Relaxed point defects in LuGaO3 (P63cm)

Each is one defect in a periodic cell, named by the atoms that it adds and removes. Nearby atoms may have rearranged, and its site needn't be the most stable one. Unless it was free, the lattice is the bulk crystal's, which may come from another functional.

Ga in place of one O atom (Ga19Lu18O53, charge +1), relaxed in r2SCAN:
90
Lattice="8.9001 5.1385 0 0 10.277 0 0 0 11.6146" pbc="T T T"
Lu 2.964 5.133 0.027
Lu 5.909 3.426 0.473
Lu 0.014 6.83 0.472
Lu 5.95 6.859 0.46
Lu 8.891 8.54 0.468
Lu 2.966 8.581 0.461
Lu 2.95 11.969 0.469
O 8.077 6.602 1.082
O 1.674 10.298 1.092
O 5.047 8.738 1.242
O 2.042 3.535 1.322
O 4.8 5.139 1.305
O 2.05 6.726 1.304
O 7.738 10.261 1.269
O 5.017 11.831 1.271
O 8.085 14.004 1.456
Ga 0.049 0.074 2.457
O 5.857 6.92 2.925
O 3.072 8.525 2.923
O 8.858 11.891 2.938
O 5.873 13.616 2.94
O 8.814 8.51 2.956
O 2.962 11.883 2.958
Ga 1.939 3.354 3.2
Ga 4.934 5.15 3.187
Ga 1.995 6.845 3.186
Ga 4.961 8.585 3.173
Ga 7.897 10.198 3.175
Ga 4.884 11.936 3.176
Ga 7.712 13.35 3.254
O 2.954 5.113 3.445
Ga 7.704 6.914 3.401
Ga 2.14 10.114 3.405
O 5.932 10.272 3.455
O 5.134 5.163 5.045
O 1.904 7.027 5.045
O 7.867 13.627 5.04
O 1.886 3.268 5.065
O 4.869 8.433 5.087
O 8.081 10.283 5.064
O 4.865 12.139 5.064
O 7.807 7.053 5.245
O 2.204 10.287 5.247
Lu 2.972 5.147 5.773
Lu 5.94 10.287 5.811
Lu 0.022 0.038 5.868
Lu 3.009 1.742 6.336
Lu 5.919 3.437 6.29
Lu 0.004 3.477 6.337
Lu 0.018 6.844 6.291
Lu 5.911 6.879 6.35
Lu 3.002 8.558 6.352
O 0.931 1.613 7.091
O 3.885 3.626 7.098
O 7.081 5.129 7.083
O 1.198 5.177 7.099
O 3.853 6.674 7.122
O 0.901 8.697 7.084
O 6.824 8.754 7.133
O 4.169 10.286 7.133
O 6.857 11.876 7.08
O 3.006 1.746 8.748
O 0.01 3.477 8.747
O 5.922 13.693 8.749
O 5.928 6.86 8.766
O 2.977 8.564 8.766
O 8.897 11.976 8.752
Ga 1.032 1.787 8.941
Ga 3.966 3.443 9.004
Ga 6.877 5.135 8.953
Ga 1 5.156 9.004
Ga 3.952 6.845 9.012
Ga 1.008 8.524 8.953
Ga 6.93 8.592 9
Ga 3.975 10.298 9
Ga 6.936 12.014 8.994
O 0.01 0.018 9.121
O 2.964 5.133 9.302
O 5.962 10.329 9.292
O 1.104 1.91 10.783
O 6.732 5.095 10.823
O 1.047 8.38 10.824
O 4.048 3.289 10.897
O 0.825 5.151 10.896
O 4.032 6.986 10.891
O 7.009 8.422 10.858
O 3.787 10.28 10.86
O 7.044 12.2 10.901
Lu 0.014 0.027 11.289
Lu 5.941 10.29 11.6

Ga in place of one O atom (Ga19Lu18O53, charge +3), relaxed in r2SCAN:
90
Lattice="8.9001 5.1385 0 0 10.277 0 0 0 11.6146" pbc="T T T"
Lu 2.967 5.139 0.032
Lu 2.98 1.73 0.462
Lu 0.009 3.444 0.461
Lu 5.913 3.423 0.461
Lu 0.009 6.832 0.461
Lu 5.915 6.853 0.461
Lu 2.98 8.547 0.461
O 2.05 3.549 1.319
O 4.803 5.139 1.318
O 2.05 6.728 1.319
O 5.036 8.72 1.273
O 7.732 10.276 1.273
O 5.036 11.833 1.273
O 8.075 6.568 1.39
O 1.649 10.277 1.401
O 8.075 13.986 1.393
Ga 8.896 5.139 2.416
O 5.91 6.908 2.932
O 3.031 8.57 2.932
O 8.863 8.612 2.933
O 8.864 11.939 2.933
O 3.03 11.983 2.934
O 5.909 13.645 2.933
Ga 1.983 3.434 3.198
Ga 4.935 5.139 3.198
Ga 1.984 6.843 3.198
Ga 4.957 8.583 3.181
Ga 7.889 10.276 3.181
Ga 4.958 11.969 3.181
Ga 7.724 7.176 3.3
Ga 2.357 10.276 3.295
Ga 7.724 13.377 3.299
O 2.967 5.137 3.45
O 5.934 10.276 3.457
O 1.884 3.265 5.048
O 5.131 5.14 5.048
O 1.885 7.014 5.047
O 7.845 6.966 5.095
O 4.864 8.425 5.065
O 2.106 10.277 5.089
O 8.073 10.277 5.065
O 4.865 12.129 5.065
O 7.846 13.589 5.094
Lu 2.967 5.139 5.793
Lu 5.934 10.277 5.831
Lu 0 0 5.9
Lu 2.985 1.733 6.32
Lu 5.907 3.419 6.321
Lu 0.008 3.452 6.322
Lu 0.009 6.826 6.322
Lu 5.907 6.858 6.322
Lu 2.985 8.544 6.32
O 0.917 1.587 7.092
O 3.86 3.59 7.105
O 1.18 5.139 7.106
O 7.066 5.139 7.091
O 3.859 6.687 7.106
O 0.918 8.69 7.091
O 6.843 8.703 7.114
O 4.114 10.278 7.112
O 6.843 11.851 7.114
O 2.977 1.731 8.782
O 0.011 3.443 8.782
O 5.915 3.427 8.781
O 0.011 6.836 8.782
O 5.915 6.853 8.781
O 2.978 8.55 8.783
Ga 1.018 1.761 8.964
Ga 3.951 3.436 9.006
Ga 1.001 5.139 9.007
Ga 6.867 5.139 8.963
Ga 3.951 6.843 9.007
Ga 1.018 8.517 8.964
Ga 6.927 8.559 9.007
Ga 3.949 10.278 9.006
Ga 6.926 11.997 9.006
O 0.001 0.001 9.145
O 2.968 5.14 9.306
O 5.933 10.279 9.3
O 1.066 1.843 10.86
O 4.035 3.287 10.908
O 0.83 5.138 10.907
O 6.771 5.138 10.859
O 4.036 6.991 10.908
O 1.066 8.433 10.86
O 7.032 8.377 10.896
O 3.738 10.278 10.897
O 7.031 12.177 10.896
Lu 0.001 10.276 11.307
Lu 5.934 10.276 11.606

Ga in place of one O atom (Ga19Lu18O53, charge +5), loosely relaxed in r2SCAN:
90
Lattice="8.9001 5.1385 0 0 10.277 0 0 0 11.6146" pbc="T T T"
Lu 2.991 5.139 0.054
Lu 5.95 10.276 0.081
Lu 2.993 1.752 0.295
Lu 2.993 8.524 0.304
Lu 0.022 3.415 0.485
Lu 5.989 6.822 0.473
Lu 0.025 6.865 0.489
Lu 5.986 13.73 0.477
O 1.856 10.28 1.033
O 4.793 5.139 1.305
O 8.109 6.673 1.302
O 8.106 13.884 1.304
O 2.139 3.443 1.383
O 2.137 6.827 1.38
O 4.937 8.648 1.376
O 7.704 10.28 1.411
O 4.93 11.902 1.377
Ga 1.571 10.279 2.768
O 6.058 3.513 2.91
O 6.067 6.753 2.908
O 0.045 3.423 2.978
O 0.049 6.859 2.981
Ga 1.969 3.44 3.239
Ga 4.96 5.137 3.189
Ga 1.975 6.86 3.242
Ga 7.96 6.878 3.204
Ga 5.192 8.363 3.157
Ga 8.125 10.281 3.213
Ga 5.164 12.185 3.163
Ga 7.953 13.676 3.206
O 2.672 8.895 3.425
O 2.974 5.144 3.462
O 2.688 11.632 3.457
O 8.863 5.139 3.578
O 5.559 10.275 3.592
Ga 3.725 10.248 4.244
O 4.807 8.255 4.969
O 7.981 10.279 5.044
O 4.821 12.296 4.981
O 1.857 3.355 5.096
O 5.124 5.139 5.053
O 1.858 6.928 5.107
O 7.832 7.02 5.082
O 7.833 13.538 5.084
Lu 2.975 5.138 5.795
Lu 8.784 5.14 5.89
Lu 5.982 10.282 5.909
O 3.668 10.27 6.116
Lu 5.943 3.447 6.28
Lu 5.945 6.832 6.277
Lu 8.864 8.579 6.325
Lu 8.862 11.976 6.326
Lu 2.944 1.979 6.351
Lu 2.938 8.295 6.377
O 0.937 1.557 7.045
O 3.912 3.656 7.148
O 1.152 5.139 7.116
O 7.079 5.141 7.092
O 0.933 8.723 7.053
O 6.769 8.717 7.1
O 6.769 11.84 7.105
O 3.918 6.615 7.153
O 3.088 8.646 8.687
O 8.869 8.559 8.73
O 3.088 11.905 8.678
O 8.867 11.998 8.733
O 5.98 6.845 8.776
O 5.977 13.714 8.773
Ga 0.96 1.715 8.942
Ga 0.954 8.564 8.948
Ga 4.023 3.48 9.017
Ga 0.994 5.139 9.021
Ga 6.914 5.14 9
Ga 4.027 6.796 9.022
Ga 6.917 8.554 9.021
Ga 6.916 12.004 9.023
Ga 3.956 10.277 9.122
O 8.894 5.142 9.192
O 5.867 10.278 9.171
O 2.968 5.14 9.317
O 1.086 1.902 10.788
O 1.086 8.379 10.791
O 4.091 3.312 10.867
O 0.837 5.139 10.929
O 6.764 5.137 10.874
O 4.091 6.965 10.871
O 6.999 8.476 10.915
O 3.876 10.275 10.945
O 6.998 12.079 10.917
Lu 8.891 5.139 11.494

Ga in place of one O atom (Ga19Lu18O53, charge -1), relaxed in r2SCAN:
90
Lattice="8.9001 5.1385 0 0 10.277 0 0 0 11.6146" pbc="T T T"
Lu 2.968 5.137 0.033
Lu 5.959 6.85 0.481
Lu 8.89 8.541 0.481
Lu 2.966 8.58 0.472
Lu 2.965 11.969 0.47
Lu 8.889 12 0.472
Lu 5.954 13.695 0.471
O 8.034 6.639 1.106
O 1.774 10.274 1.088
O 8.017 13.878 1.086
O 2.05 3.545 1.315
O 4.806 5.137 1.316
O 2.05 6.727 1.314
O 5.043 8.728 1.258
O 7.723 10.274 1.259
O 5.042 11.821 1.258
Ga 8.879 5.171 2.811
O 8.85 11.924 2.95
O 3.055 11.981 2.949
O 5.896 13.62 2.948
O 5.894 6.933 2.96
O 3.047 8.573 2.955
O 8.848 8.642 2.954
Ga 1.959 3.388 3.199
Ga 4.989 5.137 3.2
Ga 1.957 6.888 3.197
Ga 4.944 8.576 3.181
Ga 7.896 10.284 3.179
Ga 4.953 11.975 3.177
Ga 2.16 10.282 3.34
Ga 7.816 13.545 3.343
Ga 7.804 7.046 3.385
O 2.967 5.135 3.459
O 5.933 10.275 3.465
O 1.881 3.263 5.072
O 5.133 5.141 5.072
O 1.884 7.015 5.069
O 4.863 8.425 5.096
O 8.076 10.279 5.092
O 4.862 12.133 5.089
O 2.23 10.277 5.231
O 7.784 13.482 5.232
O 7.778 7.086 5.259
Lu 2.967 5.139 5.771
Lu 8.898 5.143 5.794
Lu 5.934 10.278 5.806
Lu 5.909 6.871 6.35
Lu 2.989 8.558 6.339
Lu 2.989 11.998 6.339
Lu 8.896 11.968 6.339
Lu 5.915 13.687 6.338
Lu 8.897 8.595 6.351
O 0.905 1.566 7.095
O 3.848 3.613 7.115
O 1.208 5.143 7.119
O 7.092 5.138 7.094
O 3.842 6.664 7.118
O 0.902 8.715 7.092
O 6.817 8.751 7.136
O 4.164 10.279 7.13
O 6.818 11.81 7.13
O 0 3.449 8.745
O -0.001 6.83 8.744
O 5.916 6.866 8.743
O 2.988 8.556 8.743
O 2.988 12 8.744
O 5.916 13.69 8.743
Ga 1.008 1.743 8.962
Ga 3.951 3.434 9.01
Ga 1 5.139 9.013
Ga 6.887 5.138 8.961
Ga 3.951 6.843 9.012
Ga 1.008 8.533 8.959
Ga 6.918 8.574 9.002
Ga 3.971 10.277 8.996
Ga 6.917 11.978 8.996
O 0.002 10.276 9.192
O 2.967 5.139 9.305
O 5.936 10.274 9.285
O 1.107 1.916 10.803
O 6.687 5.139 10.802
O 1.114 8.352 10.8
O 3.797 10.274 10.85
O 7.004 12.126 10.85
O 4.035 3.289 10.883
O 0.832 5.131 10.887
O 4.041 6.984 10.886
O 7.01 8.414 10.857
Lu 0.007 10.266 11.419
Lu 5.937 10.273 11.597

Ga in place of one O atom (Ga19Lu18O53, charge -3), relaxed in r2SCAN:
90
Lattice="8.9001 5.1385 0 0 10.277 0 0 0 11.6146" pbc="T T T"
Lu 2.967 5.155 0.019
Lu 0.028 6.879 0.438
Lu 2.972 1.799 0.491
Lu 8.859 8.598 0.477
Lu 5.922 6.823 0.588
Lu 2.977 8.599 0.574
Lu 5.958 13.649 0.611
O 1.963 3.652 1.175
O 8.026 6.72 1.225
O 1.778 10.317 1.179
O 7.745 10.37 1.227
O 8.096 13.852 1.215
O 2.044 6.726 1.256
O 5.04 8.749 1.259
O 5.001 11.728 1.28
O 4.742 5.111 1.359
Ga 1.355 0.796 2.89
O 3.673 2.897 2.95
O 6.002 6.98 2.896
O 8.738 8.718 2.934
O 6.122 13.614 2.874
O 0.036 6.888 2.974
O 3.101 8.347 2.986
Ga 1.817 3.221 3.159
Ga 4.636 4.524 3.177
Ga 1.986 6.833 3.22
Ga 7.827 6.99 3.182
Ga 5.024 8.53 3.206
Ga 7.926 10.378 3.195
Ga 7.915 13.692 3.168
Ga 4.593 11.56 3.254
O 8.492 5.184 3.447
O 2.728 5.149 3.502
O 6.076 10.181 3.498
Ga 2.855 9.998 4.186
O 5.076 5.039 4.98
O 1.893 3.223 5.147
O 7.868 7.039 5.111
O 4.949 8.309 5.134
O 8.135 10.31 5.141
O 7.905 13.521 5.11
O 1.923 7.027 5.161
O 4.97 12.127 5.157
Lu 0.018 10.261 5.717
Lu 2.955 5.104 5.752
Lu 5.94 10.239 5.797
Lu 0.021 3.418 6.304
Lu 5.972 6.778 6.251
Lu 0.037 6.861 6.323
Lu 3.056 12.005 6.34
Lu 5.979 13.673 6.257
Lu 3.071 8.449 6.452
O 0.966 1.492 7.07
O 3.908 3.573 7.112
O 1.208 5.136 7.125
O 7.168 5.109 7.074
O 3.943 6.574 7.14
O 6.83 8.663 7.123
O 0.985 8.774 7.101
O 6.86 11.814 7.129
O 4.156 10.249 7.172
O 0.022 3.406 8.721
O 0.03 6.882 8.743
O 5.955 13.711 8.735
O 3.001 1.735 8.758
O 5.969 6.804 8.763
O 3.027 8.497 8.782
Ga 1.017 1.709 8.963
Ga 3.998 3.429 9.013
Ga 1.013 5.135 8.983
Ga 6.924 5.116 9
Ga 4.016 6.804 9.042
Ga 6.937 8.533 8.999
Ga 1.028 8.567 8.983
Ga 3.985 10.267 9.034
Ga 6.94 11.998 8.999
O 8.891 5.141 9.248
O 3 5.119 9.302
O 5.973 10.271 9.284
O 1.084 1.893 10.82
O 0.804 5.163 10.818
O 1.126 8.441 10.835
O 4.086 3.281 10.892
O 6.712 5.111 10.889
O 4.069 7.005 10.91
O 6.991 8.381 10.859
O 3.761 10.295 10.868
O 7.001 12.173 10.857
Lu 8.883 5.158 11.541
Lu 5.934 10.278 11.603

Ga in place of one O atom (Ga19Lu18O53, charge +2, atomic moments summing to 0.8 μB), loosely relaxed in r2SCAN:
90
Lattice="8.9001 5.1385 0 0 10.277 0 0 0 11.6146" pbc="T T T"
Lu 2.965 5.135 0.025
Lu 5.907 3.423 0.465
Lu 0.012 6.827 0.465
Lu 5.935 6.854 0.456
Lu 2.97 8.566 0.456
Lu 8.898 8.556 0.462
Lu 2.963 11.983 0.461
O 8.081 6.583 1.202
O 1.663 10.29 1.205
O 2.045 3.54 1.319
O 4.801 5.139 1.309
O 2.051 6.727 1.308
O 5.038 8.724 1.253
O 7.735 10.263 1.268
O 5.022 11.83 1.269
O 8.086 14.005 1.446
Ga 0.04 0.069 2.408
O 5.895 6.913 2.922
O 8.832 8.544 2.943
O 3.042 8.559 2.921
O 2.984 11.92 2.944
O 8.859 11.906 2.931
O 5.884 13.624 2.932
Ga 1.961 3.395 3.197
Ga 4.936 5.145 3.188
Ga 1.989 6.846 3.188
Ga 4.956 8.581 3.172
Ga 7.889 10.225 3.174
Ga 4.911 11.944 3.174
Ga 7.712 13.353 3.262
O 2.96 5.125 3.444
Ga 7.73 7.023 3.356
Ga 2.219 10.203 3.353
O 5.931 10.271 3.451
O 5.134 5.154 5.042
O 1.896 7.023 5.041
O 7.867 13.625 5.046
O 1.886 3.267 5.054
O 4.865 8.425 5.071
O 8.077 10.279 5.059
O 4.864 12.134 5.059
O 7.823 7.015 5.19
O 2.163 10.282 5.187
Lu 2.97 5.144 5.78
Lu 5.937 10.281 5.814
Lu 0.014 0.024 5.893
Lu 3.001 1.738 6.329
Lu 5.914 3.43 6.297
Lu 0.005 3.468 6.33
Lu 0.014 6.836 6.297
Lu 5.909 6.87 6.338
Lu 2.995 8.552 6.337
O 0.929 1.609 7.092
O 3.878 3.611 7.097
O 7.071 5.13 7.086
O 1.189 5.164 7.098
O 3.856 6.679 7.114
O 0.908 8.689 7.086
O 6.831 8.732 7.123
O 4.146 10.281 7.122
O 6.852 11.868 7.088
O 2.997 1.74 8.76
O 5.92 3.418 8.762
O 0.01 3.465 8.76
O 0.001 6.835 8.763
O 5.923 6.856 8.772
O 2.977 8.557 8.772
Ga 1.029 1.781 8.948
Ga 3.961 3.44 9.002
Ga 6.872 5.135 8.955
Ga 0.999 5.15 9.002
Ga 3.952 6.844 9.008
Ga 1.012 8.518 8.956
Ga 6.929 8.578 9
Ga 3.965 10.289 9
Ga 6.932 12.006 8.997
O 0.007 0.012 9.124
O 2.964 5.134 9.3
O 5.951 10.308 9.293
O 1.086 1.879 10.81
O 6.752 5.11 10.837
O 1.051 8.402 10.837
O 4.043 3.289 10.9
O 0.827 5.145 10.9
O 4.034 6.985 10.896
O 7.019 8.4 10.872
O 3.765 10.278 10.872
O 7.039 12.19 10.9
Lu 0.01 0.016 11.286
Lu 5.937 10.282 11.601

Ga in place of one O atom (Ga19Lu18O53, charge +4, atomic moments summing to 0.7 μB), loosely relaxed in r2SCAN:
90
Lattice="8.9001 5.1385 0 0 10.277 0 0 0 11.6146" pbc="T T T"
Lu 2.968 5.139 0.035
Lu 2.989 1.738 0.455
Lu 5.902 3.42 0.454
Lu 0.011 3.455 0.455
Lu 0.011 6.821 0.454
Lu 5.904 6.856 0.454
Lu 2.988 8.54 0.454
O 2.048 3.547 1.321
O 4.806 5.138 1.32
O 2.048 6.73 1.32
O 5.039 8.725 1.267
O 7.726 10.277 1.267
O 5.039 11.828 1.267
O 8.082 6.557 1.458
O 1.638 10.277 1.463
O 8.082 13.998 1.46
Ga 8.899 5.14 2.367
O 5.897 6.915 2.926
O 3.043 8.563 2.926
O 8.863 8.627 2.928
O 8.864 11.925 2.927
O 3.042 11.989 2.928
O 5.897 13.637 2.928
Ga 1.988 3.442 3.197
Ga 4.926 5.139 3.196
Ga 1.988 6.835 3.196
Ga 4.959 8.587 3.175
Ga 7.884 10.277 3.176
Ga 4.96 11.965 3.176
Ga 7.677 7.256 3.3
Ga 2.447 10.276 3.299
Ga 7.679 13.298 3.3
O 2.967 5.137 3.446
O 5.934 10.276 3.456
O 1.885 3.266 5.041
O 5.13 5.139 5.04
O 1.885 7.012 5.04
O 7.879 6.906 5.055
O 4.867 8.429 5.059
O 2.039 10.277 5.053
O 8.067 10.277 5.06
O 4.867 12.125 5.06
O 7.881 13.649 5.054
Lu 2.967 5.139 5.788
Lu 5.933 10.277 5.841
Lu 0 0 6.002
Lu 2.987 1.74 6.311
Lu 5.9 3.422 6.311
Lu 0.015 3.457 6.312
Lu 0.015 6.82 6.311
Lu 5.899 6.853 6.311
Lu 2.986 8.536 6.31
O 0.931 1.611 7.104
O 3.863 3.588 7.1
O 1.176 5.139 7.101
O 7.04 5.139 7.104
O 3.862 6.691 7.101
O 0.931 8.666 7.103
O 6.852 8.686 7.103
O 4.096 10.277 7.102
O 6.852 11.868 7.102
O 2.98 1.735 8.789
O 0.013 3.448 8.789
O 5.91 3.426 8.789
O 0.012 6.831 8.789
O 5.91 6.853 8.79
O 2.98 8.545 8.79
Ga 1.026 1.777 8.975
Ga 3.95 3.438 9.005
Ga 1.002 5.139 9.006
Ga 6.85 5.139 8.975
Ga 3.95 6.841 9.006
Ga 1.026 8.501 8.975
Ga 6.929 8.554 9.004
Ga 3.944 10.278 9.003
Ga 6.929 12.001 9.004
O 0.001 0.001 9.13
O 2.968 5.14 9.305
O 5.933 10.279 9.288
O 1.06 1.834 10.877
O 4.035 3.289 10.912
O 0.832 5.138 10.912
O 6.783 5.138 10.875
O 4.036 6.989 10.913
O 1.059 8.443 10.876
O 7.037 8.367 10.899
O 3.728 10.278 10.9
O 7.036 12.186 10.899
Lu 0 0 11.286
Lu 5.934 10.277 11.595

Ga in place of one O atom (Ga19Lu18O53, charge -2, atomic moments summing to 0.7 μB), relaxed in r2SCAN:
90
Lattice="8.9001 5.1385 0 0 10.277 0 0 0 11.6146" pbc="T T T"
Lu 2.97 5.147 0.032
Lu 2.99 1.782 0.423
Lu 0.027 6.867 0.444
Lu 8.867 8.584 0.465
Lu 5.93 6.819 0.59
Lu 2.976 8.588 0.555
Lu 5.968 13.646 0.604
O 1.971 3.602 1.185
O 1.786 10.321 1.18
O 7.755 10.341 1.238
O 8.097 13.849 1.225
O 2.046 6.721 1.26
O 8.048 6.704 1.259
O 5.038 8.746 1.255
O 5.001 11.731 1.264
O 4.754 5.104 1.37
Ga 1.339 0.839 2.833
O 6 6.984 2.91
O 6.126 13.578 2.889
O 3.68 2.912 2.978
O 0.035 6.876 2.978
O 3.078 8.376 2.975
O 8.788 8.685 2.955
Ga 1.862 3.319 3.179
Ga 4.659 4.525 3.181
Ga 1.976 6.847 3.218
Ga 7.819 6.979 3.201
Ga 5.03 8.55 3.184
Ga 7.949 10.353 3.198
Ga 4.655 11.604 3.227
Ga 7.924 13.678 3.176
O 2.716 5.158 3.499
O 8.572 5.162 3.469
O 6.096 10.185 3.501
Ga 2.913 10.023 4.131
O 5.068 5.047 4.974
O 1.887 3.226 5.15
O 7.854 7.036 5.111
O 4.889 8.363 5.12
O 8.143 10.301 5.143
O 7.894 13.521 5.117
O 1.914 7.035 5.157
O 4.949 12.104 5.166
Lu 2.945 5.115 5.758
Lu 5.962 10.249 5.807
Lu 8.89 15.401 5.756
Lu 5.947 6.797 6.232
Lu 0.016 3.418 6.314
Lu 0.031 6.857 6.327
Lu 5.972 13.671 6.254
Lu 3.051 12.035 6.364
Lu 3.043 8.449 6.455
O 0.962 1.493 7.075
O 3.903 3.588 7.115
O 1.205 5.133 7.132
O 7.132 5.124 7.07
O 3.926 6.593 7.136
O 6.82 8.66 7.118
O 0.966 8.772 7.106
O 4.131 10.251 7.142
O 6.857 11.818 7.133
O 0.012 3.403 8.725
O 5.955 13.708 8.738
O 3.004 1.737 8.766
O 5.954 6.806 8.761
O 0.027 6.873 8.751
O 3.019 8.499 8.783
Ga 1.005 1.704 8.961
Ga 4.002 3.439 9.013
Ga 1.012 5.131 8.99
Ga 6.911 5.12 9
Ga 4.01 6.805 9.048
Ga 6.929 8.525 8.997
Ga 1.016 8.562 8.988
Ga 3.982 10.261 9.013
Ga 6.939 11.996 9.001
O 8.877 5.134 9.241
O 2.999 5.123 9.306
O 5.961 10.264 9.272
O 1.076 1.877 10.814
O 0.812 5.15 10.828
O 1.119 8.437 10.839
O 4.098 3.292 10.887
O 6.714 5.114 10.894
O 4.071 6.993 10.92
O 6.993 8.37 10.86
O 3.769 10.28 10.852
O 7.005 12.159 10.859
Lu 8.879 5.143 11.535
Lu 5.942 10.267 11.597
